Relaxed surfaces of MgLa5 (P4/mmm)

Miller indices refer to the conventional cell with roughly a = 3.8 Å, c = 14.7 Å. A slab's termination, or an adsorbate's site, needn't be the most stable one. Unless it was free, the lattice is the bulk crystal's, which may come from another functional.

A (001) slab with La5 beyond the crystal's formula (La10Mg), relaxed in r2SCAN:
11
Lattice="3.838 0 0 0 3.838 0 0 0 40.9504" pbc="T T F"
La 1.919 1.919 7.92
La 0 0 10.442
La 1.919 1.919 13.054
La 0 0 15.688
La 1.919 1.919 18.308
Mg 0 0 20.475
La 1.919 1.919 22.642
La 0 0 25.262
La 1.919 1.919 27.897
La 0 0 30.508
La 1.919 1.919 33.03

A (001) slab with La3 beyond the crystal's formula (La8Mg), relaxed in r2SCAN:
9
Lattice="3.838 0 0 0 3.838 0 0 0 35.7038" pbc="T T F"
La 0 0 7.948
La 1.919 1.919 10.465
La 0 0 13.061
La 1.919 1.919 15.69
Mg 0 0 17.852
La 1.919 1.919 20.014
La 0 0 22.643
La 1.919 1.919 25.239
La 0 0 27.757

A (001) slab with La beyond the crystal's formula (La6Mg), relaxed in r2SCAN:
7
Lattice="3.838 0 0 0 3.838 0 0 0 30.4557" pbc="T T F"
La 1.919 1.919 8.013
La 0 0 10.503
La 1.919 1.919 13.08
Mg 0 0 15.232
La 1.919 1.919 17.383
La 0 0 19.96
La 1.919 1.919 22.45

A (001) slab with La4Mg beyond the crystal's formula (La9Mg2), relaxed in r2SCAN:
11
Lattice="3.838 0 0 0 3.838 0 0 0 40.0234" pbc="T T F"
La 0 0 8.016
La 1.919 1.919 10.48
Mg 0 0 12.592
La 1.919 1.919 14.752
La 0 0 17.373
La 1.919 1.919 20.011
La 0 0 22.648
La 1.919 1.919 25.269
Mg 0 0 27.43
La 1.919 1.919 29.542
La 0 0 32.006

A (001) slab with La2Mg beyond the crystal's formula (La7Mg2), relaxed in r2SCAN:
9
Lattice="3.838 0 0 0 3.838 0 0 0 34.7769" pbc="T T F"
La 1.919 1.919 7.985
Mg 0 0 10.003
La 1.919 1.919 12.132
La 0 0 14.744
La 1.919 1.919 17.388
La 0 0 20.033
La 1.919 1.919 22.644
Mg 0 0 24.774
La 1.919 1.919 26.792
